Relaxed crystal structures

Co(OH)2 (P212121), relaxed in r2SCAN:
{"group": "P2_12_12_1", "cell": {"a": 4.949, "b": 5.253, "c": 7.915}, "sites": [["Co", "4a", 0.0551, 0.671, 0.6296], ["O", "4a", 0.1415, 0.1005, 0.0807], ["O", "4a", 0.1948, 0.3511, 0.719], ["H", "4a", 0.1963, 0.924, 0.1035], ["H", "4a", 0.3648, 0.3756, 0.7821]]}

CoCl2 (P42/nmc), relaxed in r2SCAN:
{"group": "P4_2/nmc", "origin": 1, "cell": {"a": 3.666, "c": 10.949}, "sites": [["Co", "2a", 0, 0, 0], ["Cl", "4d", 0, 0.5, 0.1212]]}

CoCl2·2H2O (I-4m2), relaxed in r2SCAN:
{"group": "I-4m2", "cell": {"a": 4.975, "c": 8.416}, "sites": [["Co", "2a", 0, 0, 0], ["O", "4e", 0, 0, 0.2374], ["Cl", "4f", 0, 0.5, -0.0267], ["H", "8i", 0.1559, 0, 0.3059]]}

CoCl2·2H2O (Immm), relaxed in r2SCAN:
{"group": "Immm", "cell": {"a": 4.846, "b": 5.15, "c": 8.309}, "sites": [["Co", "2a", 0, 0, 0], ["Cl", "2b", 0, 0.5, 0.5], ["Cl", "2d", 0.5, 0, 0.5], ["O", "4i", 0, 0, 0.2361], ["H", "8m", 0.1625, 0, 0.3048]]}

CoCl2·2H2O (Cmce), relaxed in r2SCAN:
{"group": "Cmce", "cell": {"a": 8.344, "b": 7.14, "c": 6.968}, "sites": [["Co", "4a", 0, 0, 0], ["O", "8d", 0.236, 0, 0], ["Cl", "8f", 0, 0.28, 0.2228], ["H", "16g", 0.3062, -0.0839, 0.0723]]}

CoCl2·2H2O (C2/m), relaxed in r2SCAN:
{"group": "C2/m", "cell": {"a": 9.761, "b": 4.963, "c": 9.939, "beta": 120.55}, "sites": [["Co", "2a", 0, 0, 0], ["Co", "2c", 0, 0, 0.5], ["Cl", "2b", 0, 0.5, 0], ["Cl", "2d", 0, 0.5, 0.5], ["Cl", "4i", 0.0322, 0, 0.2614], ["O", "4i", 0.2387, 0, 0.1001], ["O", "4i", 0.233, 0, 0.6294], ["H", "4i", 0.301, 0, 0.0485], ["H", "4i", 0.3128, 0, 0.2115], ["H", "8j", 0.3011, 0.1589, 0.6566]]}

CoCl2·2H2O (C2/m), relaxed in r2SCAN:
{"group": "C2/m", "cell": {"a": 7.483, "b": 8.443, "c": 3.527, "beta": 99.63}, "sites": [["Co", "2a", 0, 0, 0], ["Cl", "4i", 0.2338, 0, 0.5801], ["O", "4g", 0, 0.2383, 0], ["H", "8j", 0.0913, 0.3062, 0.148]]}
